Relaxed structures: P-6m2 MoP(0001) on P63/mmc MoS2(0001)

1 cell of MoP(0001) on 1 of MoS2(0001), with [2-1-10] along [11-20]; the film is strained by −1.7% and −1.7% in the plane and +1.1% along its normal. The learned potential PET-MAD placed the film on the substrate, for up to three pairs of terminations. DFT then relaxed up to 6 Å on each side of the interface, with the rest of the substrate held and the rest of the film rigid, and the same atoms of each slab alone.

The interface (8 Mo, 4 P and 8 S atoms), relaxed in r2SCAN+rVV10:
20
Lattice="3.1748 0 0 -1.5874 2.7494 0 0 0 50.4" pbc="T T F"
S 1.586 0.918 7.627
Mo -0.002 1.833 9.182
S 1.585 0.918 10.738
S 0 1.833 13.788
Mo 1.587 0.916 15.343
S 0 1.833 16.899
S 1.587 0.916 19.989
Mo 0 1.833 21.545
S 1.587 0.916 23.1
S 0.01 1.838 26.128
Mo 1.598 0.921 27.676
S 0.01 1.838 29.256
Mo 0.019 1.833 31.673
P 0.019 0 33.131
Mo 0.023 1.831 34.818
P -1.563 2.747 36.405
Mo 0.026 1.829 38.025
P -1.562 2.746 39.642
Mo 0.028 1.827 41.236
P -1.56 2.746 42.859

The strained slab of P-6m2 MoP(0001) alone (4 Mo and 4 P atoms), relaxed in r2SCAN+rVV10:
8
Lattice="3.1748 0 0 -1.5874 2.7494 0 0 0 25.6" pbc="T T F"
Mo 0.015 1.829 7.23
P -1.575 2.746 8.65
Mo 0.017 1.827 10.34
P -1.57 2.743 11.932
Mo 0.02 1.825 13.553
P -1.567 2.741 15.17
Mo 0.022 1.823 16.765
P -1.566 2.742 18.387
